Relaxed surfaces of Ni2Ge3O8 (C2/m)

Miller indices refer to the conventional cell with roughly a = 9.8 Å, b = 5.8 Å, c = 5.0 Å, beta = 98.3°. A slab's termination, or an adsorbate's site, needn't be the most stable one. Unless it was free, the lattice is the bulk crystal's, which may come from another functional.

A (001) slab (18 Ge, 12 Ni and 48 O atoms), relaxed in r2SCAN:
78
Lattice="5.7032 0 0 0 9.5425 0 0 0 28.5365" pbc="T T F"
O 0.005 2.974 7.759
O 2.857 2.972 7.757
O 0.006 7.743 7.757
O 2.857 7.745 7.76
Ge 1.432 3.637 8.535
Ge 4.282 3.637 8.535
Ge 1.43 8.409 8.535
Ge 4.284 8.409 8.535
O 1.431 0.563 8.663
O 4.283 0.563 8.663
O 1.432 5.334 8.662
O 4.283 5.334 8.662
Ni 0.005 1.405 9.715
Ni 2.857 1.415 9.698
Ni 0.006 6.186 9.697
Ni 2.857 6.176 9.714
O 1.432 2.824 10.148
O 4.283 2.824 10.148
O 1.431 7.595 10.148
O 4.283 7.595 10.148
O 0.006 0.09 11.164
O 2.857 0.176 11.212
O 0.006 4.947 11.212
O 2.857 4.862 11.163
Ge 1.405 3.903 11.835
Ge 4.309 3.903 11.835
Ge 1.458 8.674 11.835
Ge 4.257 8.674 11.836
O 0.005 2.82 12.423
O 2.857 7.591 12.423
O 2.857 2.807 12.554
O 0.006 7.578 12.554
O 1.559 4.765 13.56
O 4.155 4.765 13.56
O 1.303 9.536 13.56
O 4.411 9.536 13.56
Ni 0.006 1.605 13.969
Ni 2.857 6.376 13.969
Ge 2.857 3.567 14.268
Ge 0.006 8.338 14.268
Ni 2.857 0.757 14.568
Ni 0.006 5.529 14.568
O 1.559 2.369 14.976
O 4.155 2.369 14.976
O 1.303 7.14 14.976
O 4.411 7.14 14.976
O 2.857 4.326 15.983
O 0.006 9.097 15.983
O 0.006 4.313 16.113
O 2.857 9.084 16.113
Ge 1.405 3.231 16.701
Ge 4.31 3.231 16.701
Ge 1.458 8.002 16.701
Ge 4.257 8.002 16.701
O 0.006 2.186 17.325
O 2.857 6.958 17.325
O 2.857 2.272 17.373
O 0.006 7.043 17.373
O 1.432 4.309 18.388
O 4.283 4.309 18.388
O 1.431 9.08 18.388
O 4.283 9.08 18.388
Ni 0.006 0.947 18.839
Ni 2.857 0.957 18.822
Ni 0.006 5.728 18.823
Ni 2.857 5.719 18.839
O 1.432 1.799 19.874
O 4.283 1.799 19.874
O 1.431 6.57 19.875
O 4.284 6.57 19.875
Ge 1.432 3.496 20.001
Ge 4.282 3.496 20.001
Ge 1.43 8.267 20.002
Ge 4.284 8.267 20.001
O 0.006 4.159 20.777
O 2.857 4.161 20.78
O 0.005 8.933 20.78
O 2.857 8.931 20.777

A (001) slab (18 Ge, 12 Ni and 48 O atoms), relaxed in r2SCAN with the first 26 atoms held:
78
Lattice="5.7032 0 0 0 9.5425 0 0 0 27.5557" pbc="T T F"
O 0 0.148 11.842
O 2.852 4.919 11.842
O 2.852 0.183 11.98
O 0 4.955 11.98
Ge 1.373 3.868 12.567
Ge 4.33 3.868 12.567
Ge 1.478 8.639 12.567
Ge 4.225 8.639 12.567
O 0 2.781 13.154
O 2.852 7.552 13.154
O 2.852 2.817 13.292
O 0 7.588 13.292
O 1.556 4.762 14.273
O 4.147 4.762 14.273
O 1.296 9.534 14.273
O 4.408 9.534 14.273
Ni 0 1.592 14.717
Ni 2.852 6.364 14.717
Ge 2.852 3.567 14.993
Ge 0 8.338 14.993
Ni 2.852 0.77 15.269
Ni 0 5.541 15.269
O 1.556 2.371 15.714
O 4.147 2.371 15.714
O 1.296 7.142 15.714
O 4.408 7.142 15.714
O 0 0.198 6.798
O 2.852 4.969 6.798
O 2.852 0.569 6.951
O 0 5.341 6.951
Ge 1.385 4.491 7.739
Ge 4.319 4.491 7.739
Ge 1.467 9.263 7.739
Ge 4.236 9.263 7.739
O 0 3.274 8.207
O 2.852 8.045 8.207
O 2.852 3.264 8.55
O 0 8.036 8.55
O 1.294 0.575 9.402
O 4.409 0.575 9.402
O 1.557 5.346 9.402
O 4.146 5.346 9.402
Ni 0 2.191 9.853
Ni 2.852 6.962 9.853
Ge 2.852 4.126 10.151
Ge 0 8.897 10.151
Ni 2.852 1.388 10.399
Ni 0 6.16 10.399
O 1.54 2.961 10.882
O 4.163 2.961 10.882
O 1.311 7.733 10.882
O 4.392 7.733 10.882
O 2.852 4.312 16.706
O 0 9.083 16.706
O 0 4.358 16.87
O 2.852 9.129 16.87
Ge 1.378 3.243 17.425
Ge 4.325 3.243 17.425
Ge 1.474 8.014 17.425
Ge 4.229 8.014 17.425
O 0 2.149 17.971
O 2.852 6.92 17.971
O 2.852 2.172 18.071
O 0 6.944 18.071
O 1.581 4.069 19.191
O 4.122 4.069 19.191
O 1.271 8.841 19.191
O 4.432 8.841 19.191
Ni 0 1.007 19.556
Ni 2.852 5.778 19.556
Ge 2.852 2.763 19.827
Ge 0 7.534 19.827
Ni 2.852 0.23 19.951
Ni 0 5.001 19.951
O 1.583 1.674 20.494
O 4.12 1.674 20.494
O 1.269 6.445 20.494
O 4.434 6.445 20.494

A (100) slab (12 Ge, 8 Ni and 32 O atoms), relaxed in r2SCAN:
52
Lattice="4.8894 0 0 0 5.7032 0 0 0 32.1711" pbc="T T F"
Ni 3.652 2.852 7.421
O 4.536 1.319 7.956
O 1.874 2.852 7.986
O 4.536 4.384 7.956
O 2.016 0 8.056
Ge 3.65 0 8.912
Ge 1.192 1.461 9.062
Ge 1.192 4.242 9.062
O 0.323 0 9.987
O 2.794 1.297 10.08
O 0.514 2.852 10.064
O 2.794 4.406 10.08
Ni 3.678 2.852 11
Ni 3.113 0 11.704
O 3.992 1.555 12.62
O 3.992 4.148 12.62
O 1.413 0 12.706
O 1.547 2.852 12.759
Ge 0.692 1.373 13.708
Ge 3.137 2.852 13.726
Ge 0.692 4.331 13.708
O 4.865 0 14.717
O 4.737 2.852 14.666
O 2.271 1.556 14.816
O 2.271 4.147 14.816
Ni 3.168 0 15.706
Ni 2.496 2.852 16.465
O 3.394 1.296 17.355
O 3.394 4.408 17.355
O 0.927 0 17.505
O 0.8 2.852 17.454
Ge 2.528 0 18.445
Ge 0.084 1.479 18.463
Ge 0.084 4.224 18.463
O 4.118 0 19.412
O 4.251 2.852 19.465
O 1.673 1.297 19.551
O 1.673 4.407 19.551
Ni 2.552 2.852 20.467
Ni 1.987 0 21.171
O 0.261 0 22.107
O 2.87 1.554 22.091
O 2.87 4.149 22.091
O 0.453 2.852 22.184
Ge 4.473 1.391 23.109
Ge 4.473 4.313 23.109
Ge 2.014 2.852 23.259
O 3.649 2.852 24.115
O 3.791 0 24.185
O 1.129 1.533 24.215
O 1.129 4.17 24.215
Ni 2.013 0 24.75
